Relaxed structures: Ra2AsI

A uniaxial stress strained Ra2AsI along [11-20]. Positive strain is tensile. Indices refer to the conventional cell of the ordered crystal (R-3m). The atoms and the rest of the lattice relaxed, so that the only stress is the imposed one.

Ra2AsI (R-3m), relaxed in rev-vdW-DF2 (VASP):
{"group": "R-3m", "cell": {"a": 4.937, "c": 25.515}, "sites": [["As", "3a", 0, 0, 0], ["I", "3b", 0, 0, 0.5], ["Ra", "6c", 0, 0, 0.2647]]}

Ra2AsI (R-3m), -1% uniaxial strain along [11-20], relaxed in r2SCAN (our DFT code):
{"group": "C2/m", "cell": {"a": 8.647, "b": 4.932, "c": 9.083, "beta": 108.23}, "sites": [["As", "2a", 0, 0, 0], ["I", "2d", 0, 0.5, 0.5], ["Ra", "4i", 0.2343, 0.5, 0.2037]]}

Ra2AsI (R-3m), -1% uniaxial strain along [11-20], relaxed in PBEsol (our DFT code):
{"group": "C2/m", "cell": {"a": 8.51, "b": 4.853, "c": 8.925, "beta": 108.23}, "sites": [["As", "2a", 0, 0, 0], ["I", "2d", 0, 0.5, 0.5], ["Ra", "4i", 0.2353, 0.5, 0.206]]}

Ra2AsI (R-3m), -1% uniaxial strain along [11-20], relaxed in r2SCAN+D3(BJ) (our DFT code):
{"group": "C2/m", "cell": {"a": 8.599, "b": 4.904, "c": 9.012, "beta": 108.26}, "sites": [["As", "2a", 0, 0, 0], ["I", "2d", 0, 0.5, 0.5], ["Ra", "4i", 0.2348, 0.5, 0.2049]]}

Ra2AsI (R-3m), -2% uniaxial strain along [11-20], relaxed in r2SCAN (our DFT code):
{"group": "C2/m", "cell": {"a": 8.668, "b": 4.882, "c": 9.102, "beta": 107.97}, "sites": [["As", "2a", 0, 0, 0], ["I", "2d", 0, 0.5, 0.5], ["Ra", "4i", 0.2344, 0.5, 0.2037]]}

Ra2AsI (R-3m), -2% uniaxial strain along [11-20], relaxed in PBEsol (our DFT code):
{"group": "C2/m", "cell": {"a": 8.532, "b": 4.804, "c": 8.945, "beta": 107.94}, "sites": [["As", "2a", 0, 0, 0], ["I", "2d", 0, 0.5, 0.5], ["Ra", "4i", 0.2353, 0.5, 0.2059]]}

Ra2AsI (R-3m), -2% uniaxial strain along [11-20], relaxed in r2SCAN+D3(BJ) (our DFT code):
{"group": "C2/m", "cell": {"a": 8.618, "b": 4.854, "c": 9.031, "beta": 107.96}, "sites": [["As", "2a", 0, 0, 0], ["I", "2d", 0, 0.5, 0.5], ["Ra", "4i", 0.2347, 0.5, 0.2049]]}

Ra2AsI (R-3m), -3% uniaxial strain along [11-20], relaxed in r2SCAN (our DFT code):
{"group": "C2/m", "cell": {"a": 8.685, "b": 4.833, "c": 9.121, "beta": 107.68}, "sites": [["As", "2a", 0, 0, 0], ["I", "2d", 0, 0.5, 0.5], ["Ra", "4i", 0.2341, 0.5, 0.2038]]}

Ra2AsI (R-3m), -3% uniaxial strain along [11-20], relaxed in PBEsol (our DFT code):
{"group": "C2/m", "cell": {"a": 8.549, "b": 4.755, "c": 8.965, "beta": 107.63}, "sites": [["As", "2a", 0, 0, 0], ["I", "2d", 0, 0.5, 0.5], ["Ra", "4i", 0.2351, 0.5, 0.206]]}

Ra2AsI (R-3m), -3% uniaxial strain along [11-20], relaxed in rev-vdW-DF2 (VASP):
{"group": "C2/m", "cell": {"a": 8.61, "b": 4.789, "c": 9.029, "beta": 107.59}, "sites": [["As", "2a", 0, 0, 0], ["I", "2d", 0, 0.5, 0.5], ["Ra", "4i", 0.235, 0.5, 0.206]]}

Ra2AsI (R-3m), -3% uniaxial strain along [11-20], relaxed in r2SCAN+D3(BJ) (our DFT code):
{"group": "C2/m", "cell": {"a": 8.637, "b": 4.805, "c": 9.051, "beta": 107.66}, "sites": [["As", "2a", 0, 0, 0], ["I", "2d", 0, 0.5, 0.5], ["Ra", "4i", 0.2346, 0.5, 0.2049]]}

Ra2AsI (R-3m), -3% uniaxial strain along [11-20], other dimensions held, relaxed in r2SCAN (our DFT code):
{"group": "C2/m", "cell": {"a": 8.629, "b": 4.833, "c": 9.063, "beta": 108.5}, "sites": [["As", "2a", 0, 0, 0], ["I", "2d", 0, 0.5, 0.5], ["Ra", "4i", 0.2363, 0.5, 0.205]]}

Ra2AsI (R-3m), -3% uniaxial strain along [11-20], other dimensions held, relaxed in PBEsol (our DFT code):
{"group": "C2/m", "cell": {"a": 8.49, "b": 4.755, "c": 8.905, "beta": 108.53}, "sites": [["As", "2a", 0, 0, 0], ["I", "2d", 0, 0.5, 0.5], ["Ra", "4i", 0.2372, 0.5, 0.2074]]}

Ra2AsI (R-3m), -3% uniaxial strain along [11-20], other dimensions held, relaxed in r2SCAN+D3(BJ) (our DFT code):
{"group": "C2/m", "cell": {"a": 8.579, "b": 4.805, "c": 8.993, "beta": 108.54}, "sites": [["As", "2a", 0, 0, 0], ["I", "2d", 0, 0.5, 0.5], ["Ra", "4i", 0.2368, 0.5, 0.2061]]}
